Relaxed point defects in CsDyCdS3 (Cmcm)

Each is one defect in a periodic cell, named by the atoms that it adds and removes. Nearby atoms may have rearranged, and its site needn't be the most stable one. Unless it was free, the lattice is the bulk crystal's, which may come from another functional.

S in place of one Cs atom (Cd8Cs7Dy8S25, charge -3), relaxed in r2SCAN+rVV10:
48
Lattice="6.1581 7.6703 0 4.1054 0 10.6903 10.2635 -7.6703 0" pbc="T T T"
Dy 8.233 -0.055 0.016
Dy 12.308 -0.048 0.04
Dy 6.144 7.629 0.02
Dy 4.078 -0.129 0.093
S 8.16 -5.98 0.18
S 2.137 1.653 0.277
S 10.225 1.812 0.449
S 6.13 1.74 0.458
Cd 11.651 -5.879 2.668
S 10.173 -3.89 2.67
Cs 6.299 -3.62 2.673
Cs 14.071 -3.471 2.676
S 4.089 -0.893 2.674
S 8.224 -0.82 2.677
S 16.391 -0.599 2.665
S 12.489 -0.501 2.673
Cd 6.125 0.657 2.686
Cd 10.28 0.69 2.676
Cd 14.875 1.713 2.657
Cs 8.087 4.044 2.685
S 6.144 1.729 4.921
S 10.217 1.799 4.912
S 12.427 -6.031 5.048
S 14.313 1.706 5.138
Dy 4.09 -0.146 5.267
Dy 8.23 -0.074 5.34
Dy 12.318 -0.039 5.297
Dy 16.401 -0.024 5.311
S 6.186 -1.925 5.824
S 14.359 -1.887 5.821
S 10.268 -1.846 5.825
S 8.169 5.733 5.831
Cs 12.335 -4.058 7.952
Cd 6.167 -0.773 8.029
Cd 10.275 -0.727 8.022
Cd 14.349 -0.699 8.002
Cd 18.453 -0.747 8.016
S 4.115 0.715 7.984
S 8.202 0.761 8.024
S 16.423 0.785 8.01
Cs 10.233 3.595 8.036
Cs 14.414 3.616 8.021
S 12.294 0.832 8.053
Cs 6.102 3.594 8.058
S 10.288 -1.885 10.22
S 18.469 -1.909 10.214
S 14.356 -1.84 10.192
S 12.294 5.716 10.213

S in place of one Cs atom (Cd8Cs7Dy8S25, charge +2, atomic moments summing to 0.7 μB), relaxed in r2SCAN+rVV10:
48
Lattice="6.1581 7.6703 0 4.1054 0 10.6903 10.2635 -7.6703 0" pbc="T T T"
S 8.205 -5.88 0.378
S 2.029 1.82 0.397
S 6.166 1.863 0.391
S 10.292 1.854 0.397
Cs 14.208 -3.626 2.434
Cs 6.327 -3.597 2.478
S 8.237 -0.747 2.645
Cd 2.012 0.685 2.569
Cd 14.387 0.714 2.577
Cd 6.194 0.806 2.614
Cd 10.279 0.791 2.618
Cs 8.241 4.034 2.564
S 16.402 -0.819 2.658
S 4.099 -0.731 2.677
S 12.338 -0.74 2.673
S 10.274 -4.529 4.268
S 11.918 -5.613 4.781
S 14.768 2.086 4.785
S 6.094 1.809 4.888
S 10.333 1.79 4.891
Dy 16.4 -0.31 5.349
Dy 4.364 -0.228 5.335
Dy 12.077 -0.232 5.336
Dy 8.198 0.095 5.278
S 14.281 -1.822 5.739
S 8.275 5.881 5.71
S 6.28 -1.891 5.798
S 10.133 -1.865 5.86
S 4.124 0.81 7.891
S 12.316 0.833 7.883
S 16.412 0.808 7.878
Cd 6.21 -0.719 8.014
Cd 10.237 -0.65 8.048
Cd 14.338 -0.715 7.993
Cd 18.484 -0.699 7.959
S 8.205 0.872 7.976
Cs 10.28 3.671 8.035
Cs 6.148 3.669 8.083
Cs 12.33 -3.979 8.226
Cs 14.367 3.682 8.193
S 10.262 -1.752 10.238
S 14.361 -1.784 10.208
S 18.479 -1.798 10.161
S 12.327 5.881 10.226
Dy 4.1 0.022 10.588
Dy 16.4 -0.004 10.622
Dy 8.213 0.07 10.646
Dy 12.346 0.039 10.675

S in place of one Cs atom (Cd8Cs7Dy8S25, charge -2, atomic moments summing to 0.6 μB), loosely relaxed in r2SCAN+rVV10:
48
Lattice="6.1581 7.6703 0 4.1054 0 10.6903 10.2635 -7.6703 0" pbc="T T T"
Dy 8.229 -0.024 0.03
Dy 12.331 -0.049 0.012
Dy 4.089 -0.061 0.089
S 8.194 -5.969 0.194
S 2.1 1.738 0.324
S 10.271 1.808 0.443
S 6.148 1.794 0.467
Cd 11.595 -6.009 2.668
S 9.826 -4.151 2.704
Cs 6.308 -3.591 2.67
Cs 14.211 -3.572 2.682
S 4.076 -0.817 2.666
S 8.25 -0.787 2.681
S 16.411 -0.679 2.661
S 12.455 -0.633 2.679
Cd 6.142 0.679 2.683
Cd 10.303 0.729 2.676
Cd 14.507 1.135 2.656
Cs 8.172 4.062 2.671
S 6.154 1.789 4.902
S 10.267 1.816 4.91
S 12.38 -5.96 5.011
S 14.365 1.727 5.119
Dy 4.101 -0.09 5.258
Dy 16.424 -0.052 5.339
Dy 8.229 -0.02 5.336
Dy 12.336 -0.018 5.337
S 6.199 -1.865 5.804
S 14.363 -1.873 5.823
S 10.272 -1.802 5.825
S 8.201 5.772 5.819
Cs 12.324 -4.039 7.969
Cd 6.188 -0.727 8.005
Cd 10.27 -0.696 8.034
Cd 14.353 -0.721 8.021
Cd 18.482 -0.739 8.017
S 4.121 0.759 7.978
S 8.214 0.821 8.028
S 12.318 0.836 8.05
S 16.428 0.77 8.012
Cs 6.126 3.618 8.028
Cs 10.275 3.631 8.031
Cs 14.419 3.645 8.028
S 18.49 -1.892 10.216
S 10.287 -1.836 10.233
S 14.357 -1.83 10.229
S 12.329 5.777 10.196
Dy 10.275 7.622 10.674

S in place of one Dy atom (Cd8Cs8Dy7S25, charge +1), loosely relaxed in r2SCAN+rVV10:
48
Lattice="6.1581 7.6703 0 4.1054 0 10.6903 10.2635 -7.6703 0" pbc="T T T"
Dy 4.177 0.215 0.019
Dy 12.242 0.179 0.095
S 6.143 7.085 0.175
S 2.216 1.937 0.426
S 8.04 -5.776 0.49
S 6.245 1.838 0.481
S 10.169 1.822 0.511
S 16.408 -0.944 2.247
Cs 10.255 -3.721 2.537
Cd 2.034 0.743 2.549
S 4.059 -0.849 2.603
Cd 14.362 0.734 2.624
Cs 6.113 -3.673 2.699
S 8.203 -0.923 2.67
S 12.335 -0.873 2.654
Cd 6.169 0.624 2.66
Cd 10.237 0.623 2.697
Cs 14.357 -3.744 2.816
Cs 8.233 3.928 2.854
S 12.248 -5.898 4.789
S 6.186 1.744 4.859
S 10.262 1.723 4.907
S 14.383 1.767 4.861
Dy 8.196 -0.105 5.346
Dy 12.322 -0.07 5.336
Dy 4.076 -0.006 5.309
Dy 16.424 0.111 5.546
S 10.282 -1.879 5.793
S 14.451 -1.798 5.761
S 6.105 -1.835 5.898
S 8.138 5.9 5.866
S 4.068 0.989 7.838
Cs 10.241 3.59 7.866
Cs 14.344 3.651 7.898
Cd 10.26 -0.762 8.002
Cd 14.363 -0.76 8.017
Cd 6.015 -0.534 8.05
S 8.196 0.773 8.013
S 12.322 0.776 8.011
Cs 6.169 3.636 7.959
Cd 18.578 -0.56 8.077
S 16.417 0.842 8.078
Cs 12.312 -3.995 8.175
S 10.181 -1.795 10.246
S 14.449 -1.807 10.238
S 18.813 -1.753 10.324
S 11.905 5.919 10.312
Dy 12.307 -0.073 10.688

S in place of one Dy atom (Cd8Cs8Dy7S25, charge -1), loosely relaxed in r2SCAN+rVV10:
48
Lattice="6.1581 7.6703 0 4.1054 0 10.6903 10.2635 -7.6703 0" pbc="T T T"
Dy 12.349 0.174 0.074
S 6.221 1.826 0.431
S 10.202 1.821 0.493
S 2.22 1.964 0.496
S 8.053 -5.736 0.603
S 4.06 -0.863 2.544
Cd 1.809 0.536 2.492
Cs 10.267 -3.74 2.603
S 8.217 -0.906 2.646
Cd 14.565 0.525 2.603
Cd 6.152 0.614 2.603
Cs 6.136 -3.699 2.741
S 12.341 -0.881 2.675
Cd 10.278 0.628 2.677
Cs 14.334 -3.755 2.827
Cs 8.233 3.955 2.758
S 16.41 -1.136 3.028
S 12.234 -5.927 4.73
S 6.214 1.769 4.778
S 14.372 1.724 4.858
S 10.277 1.753 4.887
Dy 4.043 0.013 5.217
Dy 12.357 -0.056 5.33
Dy 8.198 -0.047 5.314
Dy 16.439 -0.056 5.402
S 6.143 -1.798 5.831
S 10.256 -1.848 5.796
S 14.327 -1.866 5.937
S 8.261 5.848 5.969
S 4.118 1.155 7.598
Cs 14.368 3.657 7.848
Cs 10.282 3.668 7.923
Cd 10.244 -0.698 7.993
Cd 5.993 -0.457 7.961
S 12.309 0.831 8.026
S 8.202 0.853 7.97
Cd 14.39 -0.665 8.079
Cd 18.66 -0.439 8.06
S 16.445 0.864 8.104
Cs 6.219 3.729 8.053
Cs 12.303 -3.982 8.17
S 10.178 -1.782 10.213
S 11.949 6.072 10.221
S 14.446 -1.779 10.284
S 18.85 -1.609 10.309
S 10.282 7.333 10.603
Dy 12.312 -0.05 10.677
Dy 8.186 0.195 10.679

S in place of one Dy atom (Cd8Cs8Dy7S25, charge -3), loosely relaxed in r2SCAN+rVV10:
48
Lattice="6.1581 7.6703 0 4.1054 0 10.6903 10.2635 -7.6703 0" pbc="T T T"
Dy 8.259 0.064 0.003
Dy 12.452 -0.072 0.053
S 10.296 1.807 0.476
S 2.277 1.883 0.454
S 6.234 1.85 0.465
S 7.853 -5.582 0.664
Cs 10.361 -3.716 2.391
Cd 1.88 0.556 2.45
Cd 14.596 0.648 2.541
Cs 8.267 4.04 2.461
S 4.131 -0.845 2.64
Cd 6.21 0.615 2.603
S 8.293 -0.856 2.688
Cd 10.342 0.713 2.685
Cs 14.38 -3.736 2.78
S 12.381 -0.826 2.759
Cs 6.168 -3.624 2.872
S 16.436 -1.024 2.933
S 12.316 -5.874 4.721
S 6.283 1.851 4.73
S 14.448 1.804 4.855
S 10.304 1.858 4.896
Dy 4.148 0.087 5.29
Dy 12.389 0.062 5.34
Dy 8.249 0.025 5.374
Dy 16.501 0.032 5.368
S 10.322 -1.76 5.823
S 14.358 -1.769 5.879
S 6.19 -1.685 5.918
S 8.34 5.949 5.965
Cs 6.224 3.73 7.584
S 4.218 1.185 7.732
Cs 14.478 3.715 7.938
Cd 10.301 -0.605 8.027
S 8.263 0.931 7.982
S 12.351 0.954 8.021
Cd 14.389 -0.626 8.062
Cd 18.74 -0.368 8.089
S 16.478 0.841 8.094
Cd 6.022 -0.469 8.215
Cs 12.329 -3.977 8.279
Cs 10.24 3.829 8.3
S 6.525 -1.95 10.092
S 14.264 -1.769 10.233
S 10.359 -1.74 10.222
S 17.55 -2.594 10.407
S 19.115 -1.206 10.398
Dy 8.198 0.033 10.673

S in place of one Dy atom (Cd8Cs8Dy7S25, charge -5), relaxed in r2SCAN+rVV10:
48
Lattice="6.1581 7.6703 0 4.1054 0 10.6903 10.2635 -7.6703 0" pbc="T T T"
Dy 12.16 0.056 0.087
S 2.153 1.703 0.442
S 6.122 1.931 0.498
S 7.83 -5.619 0.592
S 10.203 1.958 0.576
Cd 15.22 0.174 1.453
Cs 14.294 -3.574 2.242
Cs 8.214 4.072 2.441
Cs 10.282 -3.705 2.521
Cd 1.987 0.503 2.599
Cd 6.15 0.637 2.627
S 4.151 -0.893 2.671
S 8.236 -0.803 2.711
S 12.393 -0.747 2.701
Cd 10.296 0.702 2.744
Cs 6.198 -3.662 2.875
S 16.505 -1.038 3.165
S 12.393 -5.805 4.738
S 6.208 1.844 4.744
S 14.482 1.839 4.808
S 10.301 1.887 4.918
Dy 12.499 0.15 5.263
Dy 4.164 -0.007 5.439
Dy 8.164 0.014 5.462
Dy 16.49 0.194 5.49
S 10.361 -1.705 5.784
S 6.198 -1.683 5.875
S 14.377 -1.72 5.922
S 8.272 5.983 6.03
Cs 6.172 3.555 7.473
Cs 8.399 -3.927 7.712
S 4.01 1.067 7.82
Cd 10.342 -0.531 7.977
S 8.267 0.909 8.018
S 12.415 0.989 7.999
S 16.456 0.924 8.134
Cs 10.41 3.792 8.058
Cs 12.342 -3.938 8.194
Cd 14.453 -0.69 8.151
Cd 18.582 -0.81 8.468
Cd 5.421 -0.166 9.46
S 17.017 -2.262 9.914
S 6.948 -2.112 9.958
S 10.457 -1.7 10.186
S 13.988 -1.664 10.377
S 9.789 6.102 10.502
Dy 8.329 -0.075 10.619
Dy 12.292 0.242 10.681

S in place of one Dy atom (Cd8Cs8Dy7S25, charge -2, atomic moments summing to 0.7 μB), loosely relaxed in r2SCAN+rVV10:
48
Lattice="6.1581 7.6703 0 4.1054 0 10.6903 10.2635 -7.6703 0" pbc="T T T"
Dy 8.241 0.05 0.002
Dy 12.354 0.019 0.093
S 6.247 1.858 0.447
S 2.332 1.986 0.414
S 10.281 1.819 0.496
S 7.93 -5.667 0.573
Cs 10.346 -3.684 2.485
Cd 1.955 0.671 2.466
Cs 8.259 4.068 2.488
S 4.129 -0.813 2.632
Cd 6.205 0.65 2.603
Cd 14.574 0.668 2.57
S 8.277 -0.852 2.679
S 12.369 -0.795 2.749
Cd 10.303 0.725 2.716
Cs 6.172 -3.63 2.793
Cs 14.446 -3.661 2.91
S 16.489 -0.921 2.871
S 12.341 -5.843 4.759
S 6.282 1.837 4.755
S 14.447 1.831 4.855
S 10.297 1.875 4.91
Dy 4.155 0.074 5.308
Dy 12.384 0.084 5.345
Dy 8.251 0.009 5.372
Dy 16.509 0.047 5.351
S 10.334 -1.771 5.809
S 14.376 -1.751 5.855
S 6.196 -1.715 5.891
S 8.32 5.942 5.948
Cs 6.207 3.697 7.578
S 4.197 1.118 7.786
Cd 10.312 -0.623 8.009
Cd 14.408 -0.642 8.048
S 8.273 0.915 7.978
S 12.369 0.929 8.025
Cs 14.469 3.722 7.982
Cd 18.725 -0.444 8.108
S 16.493 0.822 8.106
Cs 12.332 -3.982 8.158
Cd 6.054 -0.507 8.166
Cs 10.303 3.776 8.168
S 6.464 -1.89 10.135
S 10.356 -1.757 10.21
S 14.296 -1.78 10.231
S 18.986 -1.378 10.441
S 17.43 -2.721 10.498
Dy 8.229 0.026 10.652

S in place of one Dy atom (Cd8Cs8Dy7S25, charge -4, atomic moments summing to 0.7 μB), loosely relaxed in r2SCAN+rVV10:
48
Lattice="6.1581 7.6703 0 4.1054 0 10.6903 10.2635 -7.6703 0" pbc="T T T"
Dy 8.2 0.127 0.006
Dy 12.184 0.215 0.095
S 2.142 1.712 0.424
S 6.165 1.869 0.475
S 7.907 -5.591 0.561
S 10.162 1.935 0.565
Cd 15.168 0.154 1.496
Cs 14.323 -3.64 2.375
Cs 8.245 4.036 2.527
Cs 10.294 -3.693 2.576
Cd 2.007 0.522 2.593
Cd 6.176 0.646 2.643
S 4.163 -0.884 2.667
S 8.249 -0.828 2.688
S 12.423 -0.705 2.68
Cd 10.291 0.688 2.75
Cs 6.202 -3.667 2.885
S 16.533 -1.057 3.106
S 12.392 -5.804 4.736
S 14.478 1.844 4.805
S 6.218 1.856 4.765
S 10.284 1.874 4.918
Dy 12.492 0.149 5.261
Dy 4.173 -0.012 5.413
Dy 16.477 0.184 5.443
Dy 8.154 0.001 5.474
S 10.36 -1.707 5.775
S 6.183 -1.709 5.874
S 14.389 -1.723 5.892
S 8.255 5.953 6.007
Cs 6.157 3.588 7.59
Cs 8.337 -3.885 7.737
S 4.014 1.077 7.816
Cd 10.332 -0.553 7.977
S 8.252 0.877 8.031
S 12.391 0.975 8.025
Cs 10.399 3.766 7.993
Cs 12.344 -3.912 8.129
Cd 14.427 -0.609 8.085
S 16.454 0.959 8.111
Cd 18.56 -0.685 8.337
Cd 5.363 -0.169 9.476
S 17.202 -2.17 10.074
S 6.817 -2.1 10.062
S 10.436 -1.763 10.171
S 14.16 -1.705 10.285
S 9.628 6.028 10.424
Dy 8.32 -0.074 10.628

S in place of one Cd atom (Cd7Cs8Dy8S25, charge +4), loosely relaxed in r2SCAN+rVV10:
48
Lattice="6.1581 7.6703 0 4.1054 0 10.6903 10.2635 -7.6703 0" pbc="T T T"
Dy 4.085 -0.022 0.023
S 8.146 -5.838 0.427
S 6.242 1.768 0.443
S 2.084 1.793 0.462
S 10.259 1.684 1.029
Cs 10.33 -3.743 2.644
Cd 14.45 0.865 2.648
Cs 6.297 -3.551 2.678
Cs 14.334 -3.644 2.678
S 4.179 -0.828 2.674
S 16.355 -0.8 2.665
S 8.583 -0.636 2.672
S 11.96 -0.628 2.663
S 10.265 0.555 2.67
Cd 2.072 0.666 2.668
Cd 6.064 0.882 2.69
Cs 8.119 4.126 2.675
S 10.264 1.691 4.307
S 12.31 -5.88 4.875
S 6.22 1.82 4.915
S 14.296 1.781 4.891
Dy 16.462 -0.022 5.318
Dy 4.074 0.011 5.357
Dy 12.453 -0.103 5.489
Dy 8.068 -0.05 5.505
S 10.258 -1.727 5.721
S 14.363 -1.851 5.792
S 6.16 -1.827 5.786
S 8.214 5.848 5.796
Cs 14.392 3.697 7.803
Cs 12.344 -4.042 7.972
Cd 10.23 -0.755 7.99
Cd 14.412 -0.763 8.028
Cd 6.128 -0.735 8.043
Cd 18.504 -0.737 8.003
S 4.108 0.814 8.017
S 8.221 0.825 8.009
S 12.321 0.831 8.014
S 16.415 0.833 8.018
Cs 6.156 3.642 8.034
Cs 10.245 3.7 8.235
S 10.262 -1.883 10.206
S 18.471 -1.81 10.27
S 14.378 -1.733 10.295
S 12.329 5.854 10.253
Dy 12.178 -0.126 10.532
Dy 16.558 -0.053 10.521
Dy 4.139 0.03 10.679

S in place of one Cd atom (Cd7Cs8Dy8S25, charge +2), loosely relaxed in r2SCAN+rVV10:
48
Lattice="6.1581 7.6703 0 4.1054 0 10.6903 10.2635 -7.6703 0" pbc="T T T"
Dy 0.045 0.05 0
S 8.21 -5.824 0.417
S 2.074 1.847 0.446
S 6.175 1.803 0.4
S 10.25 1.583 1.047
S 8.045 -0.756 2.647
Cs 6.185 -3.636 2.658
Cs 10.311 -3.598 2.659
Cs 14.383 -3.636 2.696
S 4.097 -0.807 2.652
S 12.51 -0.753 2.688
S 16.435 -0.777 2.685
S 10.257 0.321 2.669
Cd 2.065 0.746 2.669
Cd 6.043 0.844 2.666
Cd 14.491 0.867 2.671
Cs 8.146 4.081 2.676
S 10.254 1.587 4.292
S 12.32 -5.821 4.892
S 6.168 1.825 4.919
S 14.368 1.827 4.936
Dy 4.062 0.031 5.342
Dy 8.05 -0.097 5.362
Dy 12.481 -0.104 5.382
Dy 16.472 0.029 5.356
S 10.271 -1.749 5.706
S 6.097 -1.847 5.795
S 8.211 5.868 5.814
S 14.427 -1.824 5.851
Cd 10.244 -0.707 7.949
S 8.211 0.835 7.94
Cs 14.385 3.7 7.855
Cs 12.346 -4.01 8.006
Cd 6.133 -0.704 8.013
Cd 18.496 -0.699 8.02
S 4.111 0.844 8.014
S 12.319 0.834 8.014
Cs 6.164 3.663 8.021
Cd 14.403 -0.704 8.073
S 16.427 0.852 8.093
Cs 10.256 3.696 8.169
S 10.21 -1.849 10.164
S 18.532 -1.821 10.242
S 12.327 5.869 10.223
S 14.373 -1.754 10.309
Dy 12.163 -0.123 10.632
Dy 16.581 -0.091 10.674
Dy 8.173 0.02 10.676

S in place of one Cd atom (Cd7Cs8Dy8S25, charge +3, atomic moments summing to 0.6 μB), loosely relaxed in r2SCAN+rVV10:
48
Lattice="6.1581 7.6703 0 4.1054 0 10.6903 10.2635 -7.6703 0" pbc="T T T"
Dy 4.07 0.002 0.004
S 8.186 -5.831 0.419
S 6.197 1.788 0.42
S 2.076 1.826 0.461
S 10.261 1.628 1.035
Cs 10.321 -3.671 2.651
Cs 6.241 -3.603 2.663
Cs 14.344 -3.648 2.688
S 4.149 -0.817 2.662
S 16.384 -0.793 2.677
S 8.259 -0.701 2.662
S 12.296 -0.702 2.675
S 10.261 0.43 2.668
Cd 2.066 0.699 2.668
Cd 6.076 0.855 2.678
Cd 14.456 0.861 2.658
Cs 8.133 4.102 2.675
S 10.26 1.629 4.303
S 12.314 -5.846 4.877
S 6.184 1.823 4.92
S 14.343 1.807 4.914
Dy 4.063 0.02 5.349
Dy 16.471 0.004 5.338
Dy 8.054 -0.071 5.439
Dy 12.474 -0.097 5.44
S 10.267 -1.729 5.703
S 6.126 -1.839 5.793
S 14.399 -1.836 5.828
S 8.211 5.849 5.808
Cs 14.393 3.708 7.832
Cs 12.346 -4.026 7.984
Cd 6.131 -0.718 8.03
Cd 10.239 -0.724 7.963
Cd 18.499 -0.72 8.011
S 4.109 0.827 8.016
S 8.215 0.834 7.975
S 12.32 0.841 8.013
Cs 6.156 3.655 8.032
Cd 14.406 -0.729 8.057
S 16.423 0.843 8.056
Cs 10.248 3.707 8.195
S 10.235 -1.856 10.183
S 12.328 5.854 10.236
S 18.503 -1.821 10.255
S 14.372 -1.737 10.311
Dy 12.169 -0.114 10.577
Dy 16.574 -0.071 10.591
Dy 4.148 0.038 10.686

S in place of one Cd atom (Cd7Cs8Dy8S25, charge +1, atomic moments summing to 0.7 μB), relaxed in r2SCAN+rVV10:
48
Lattice="6.1581 7.6703 0 4.1054 0 10.6903 10.2635 -7.6703 0" pbc="T T T"
Dy 8.08 -0.141 0.023
Dy 0.038 0.04 0.008
Dy 12.446 -0.12 0.089
S 8.204 -5.857 0.449
S 2.071 1.843 0.433
S 6.167 1.775 0.428
S 10.216 1.859 0.878
S 8.012 -0.956 2.639
S 4.057 -0.824 2.648
S 10.27 0.796 2.639
Cs 6.163 -3.678 2.65
Cs 14.452 -3.711 2.695
Cs 10.296 -3.605 2.665
S 12.565 -0.96 2.701
S 16.467 -0.783 2.692
Cd 6.105 0.702 2.659
Cd 2.064 0.773 2.671
Cd 14.435 0.753 2.681
Cs 8.115 4.079 2.683
S 10.252 1.833 4.42
S 12.328 -5.822 4.907
S 6.175 1.774 4.888
S 14.37 1.799 4.919
Dy 8.093 -0.134 5.259
Dy 12.456 -0.132 5.298
Dy 4.064 0.012 5.335
Dy 16.468 0.032 5.374
S 10.275 -1.76 5.723
S 6.101 -1.846 5.797
S 8.208 5.866 5.835
S 14.433 -1.822 5.867
S 8.211 0.837 7.918
Cs 14.377 3.687 7.862
Cs 12.341 -4.007 8.033
Cd 6.147 -0.685 7.998
Cd 10.257 -0.68 7.953
Cd 18.48 -0.676 8.037
S 12.319 0.835 8.014
S 4.11 0.85 8.014
Cs 6.173 3.661 8.003
Cd 14.392 -0.67 8.075
S 16.428 0.861 8.115
Cs 10.263 3.679 8.165
S 10.207 -1.85 10.152
S 18.529 -1.825 10.238
S 12.316 5.868 10.208
S 14.376 -1.751 10.303
Dy 8.177 0.01 10.66

Cs in place of one S atom (Cd8Cs9Dy8S23, charge +1), relaxed in r2SCAN+rVV10:
48
Lattice="6.1581 7.6703 0 4.1054 0 10.6903 10.2635 -7.6703 0" pbc="T T T"
Dy 12.281 0 0.024
Dy 6.167 7.564 0.009
S 2.053 1.741 0.434
S 8.178 -5.955 0.484
S 10.286 1.829 0.54
S 6.167 1.844 0.558
Cs 10.244 -3.759 1.763
Cs 6.144 -3.624 2.63
Cs 14.373 -3.679 2.681
S 16.428 -0.862 2.708
S 4.12 -0.844 2.708
Cd 6.193 0.643 2.725
Cd 14.34 0.6 2.702
Cd 2.069 0.691 2.671
Cd 10.249 0.714 2.736
Cs 8.213 4.018 2.688
S 8.269 -0.867 2.827
S 12.243 -0.876 2.815
S 12.35 -5.931 4.923
S 6.079 1.87 4.906
S 10.255 1.905 4.915
S 14.429 1.862 4.859
Cs 10.354 -3.288 5.128
Dy 4.121 -0.071 5.381
Dy 16.44 -0.071 5.362
Dy 8.111 0.269 5.464
Dy 12.374 0.301 5.455
S 6.29 -1.767 5.846
S 14.228 -1.728 5.817
S 8.196 5.83 5.846
Cd 10.279 -0.78 7.647
Cd 14.334 -0.506 7.969
S 16.453 0.905 8.022
Cs 6.123 3.691 7.988
Cd 6.209 -0.678 8.077
Cd 18.446 -0.703 8.059
S 4.101 0.785 8.054
S 8.193 0.933 8.104
S 12.311 1.012 8.096
Cs 10.242 3.713 8.087
Cs 12.437 -4.018 8.312
Cs 14.338 3.703 8.373
S 10.323 -1.707 10.134
S 14.346 -1.699 10.111
S 18.416 -1.841 10.266
S 12.346 5.841 10.275
Dy 8.281 0.009 10.675
Dy 12.278 0.085 10.672

Cs in place of one S atom (Cd8Cs9Dy8S23, charge +3), relaxed in r2SCAN+rVV10:
48
Lattice="6.1581 7.6703 0 4.1054 0 10.6903 10.2635 -7.6703 0" pbc="T T T"
Dy 4.035 -0.068 0.047
Dy 12.328 0.019 0.03
Dy 8.271 0.011 0.103
S 2.051 1.746 0.384
S 6.145 1.748 0.368
S 8.205 -5.898 0.454
S 10.268 1.807 0.597
Cs 10.296 -3.748 2.005
Cs 6.133 -3.631 2.599
Cs 14.371 -3.626 2.57
Cd 6.086 0.698 2.6
Cd 14.436 0.678 2.649
S 4.068 -0.847 2.676
S 16.452 -0.836 2.697
Cd 2.045 0.752 2.651
Cs 8.184 4.007 2.671
S 8.196 -0.837 2.779
S 12.337 -0.802 2.843
Cd 10.271 0.676 2.79
S 5.963 1.944 4.778
S 14.594 2.062 4.765
S 12.314 -5.813 4.882
S 10.233 1.529 5.127
Dy 16.495 0 5.342
Dy 7.837 0.299 5.32
Dy 12.68 0.457 5.343
Dy 4.027 -0.023 5.356
Cs 10.437 -2.897 5.465
S 6.219 -1.791 5.763
S 14.234 -1.68 5.78
S 8.178 5.865 5.813
Cd 6.101 -0.831 8.038
Cd 18.437 -0.683 8.043
Cd 14.435 -0.642 8.008
S 4.118 0.773 8.008
S 8.057 0.852 7.981
S 16.442 0.918 8.022
S 12.445 0.984 8.016
Cs 6.136 3.708 7.979
Cs 10.193 3.731 8.029
Cd 10.279 -0.092 8.243
Cs 12.546 -4.088 8.361
Cs 14.343 3.672 8.454
S 10.328 -1.785 10.043
S 18.418 -1.823 10.239
S 14.388 -1.746 10.187
S 12.291 5.786 10.261
Dy 10.249 7.587 10.68

Cs in place of one S atom (Cd8Cs9Dy8S23, charge -1), relaxed in r2SCAN+rVV10:
48
Lattice="6.1581 7.6703 0 4.1054 0 10.6903 10.2635 -7.6703 0" pbc="T T T"
Dy 10.268 -7.528 0.029
Dy 4.11 0.328 0.012
Dy 8.164 0.042 0.06
S 10.293 1.74 0.321
S 1.956 1.953 0.449
S 8.134 -5.798 0.513
S 6.23 1.873 0.629
Cs 10.246 4.719 1.502
Cs 10.395 -3.692 2.585
S 16.396 -0.816 2.647
Cd 2.441 0.337 2.623
Cd 10.351 0.844 2.638
Cs 14.221 -3.734 2.663
S 12.315 -0.817 2.677
S 8.375 -0.723 2.681
Cd 5.734 0.054 2.694
Cd 14.383 0.679 2.688
Cs 7.513 3.865 3.27
Cs 6.835 -3.611 3.36
S 12.234 -5.873 4.855
S 10.319 1.924 4.86
S 6.068 1.718 4.954
S 14.43 1.716 4.966
Dy 4.057 0.015 5.266
Dy 12.324 -0.027 5.347
Dy 16.493 -0.017 5.296
Dy 8.179 0.101 5.285
S 10.221 -1.758 5.766
S 14.347 -1.837 5.798
S 6.183 -1.751 5.938
S 8.24 5.815 5.864
Cs 12.269 -3.984 7.945
Cd 10.24 -0.562 7.942
Cs 14.404 3.71 7.926
Cd 14.35 -0.695 8.009
Cd 18.496 -0.678 8.042
Cd 6.172 -0.429 8.01
S 16.422 0.811 8.016
S 4.033 0.928 8.001
S 12.336 0.887 7.997
S 8.257 1.036 7.994
Cs 6.112 3.716 8.063
Cs 10.355 3.769 8.184
S 10.247 -1.696 10.114
S 14.335 -1.813 10.219
S 6.153 -1.62 10.167
S 18.508 -1.781 10.26
Dy 16.436 -0.046 10.67

Cs in place of one S atom (Cd8Cs9Dy8S23, charge -3), loosely relaxed in r2SCAN+rVV10:
48
Lattice="6.1581 7.6703 0 4.1054 0 10.6903 10.2635 -7.6703 0" pbc="T T T"
Dy 8.071 -0.014 0.02
Dy 12.376 0.023 0.012
Dy 0.343 -0.15 0.072
S 8.373 -5.947 0.432
S 10.292 1.851 0.419
S 2.114 1.841 0.539
S 8.695 5.93 0.626
Cs 6.56 -3.675 2.024
Cs 7.364 3.395 2.073
S 8.36 -0.728 2.616
Cd 5.574 -0.086 2.559
Cd 10.357 0.775 2.644
Cs 10.327 -3.667 2.651
S 12.379 -0.796 2.662
Cd 14.5 0.666 2.666
Cs 14.219 -3.633 2.822
S 16.53 -0.794 2.809
Cd 2.666 0.472 2.766
Cs 9.837 4.874 3.663
S 14.331 1.93 4.822
S 6.188 2.004 4.805
S 10.321 1.832 4.87
S 12.144 -5.512 5.016
Dy 8.079 0.11 5.23
Dy 12.365 0.041 5.324
Dy 16.491 0.216 5.343
S 5.955 -1.474 5.46
Dy 4.055 0.604 5.555
S 10.251 -1.719 5.672
S 14.435 -1.709 5.813
S 8.202 6.175 6.038
Cs 10.021 3.567 7.729
Cd 10.235 -0.521 7.85
S 7.994 0.656 7.88
S 12.372 0.893 7.931
Cs 12.31 -3.836 7.955
Cd 14.422 -0.61 8.035
Cs 14.29 3.778 8.043
Cd 5.759 -1.137 8.125
S 16.427 0.967 8.112
Cd 18.626 -0.431 8.239
S 4.13 1.19 8.163
Cs 6.264 3.749 8.189
S 10.346 -1.861 9.927
S 14.393 -1.765 10.228
S 18.541 -1.79 10.322
S 10.269 1.81 10.508
Dy 8.287 0.096 10.55
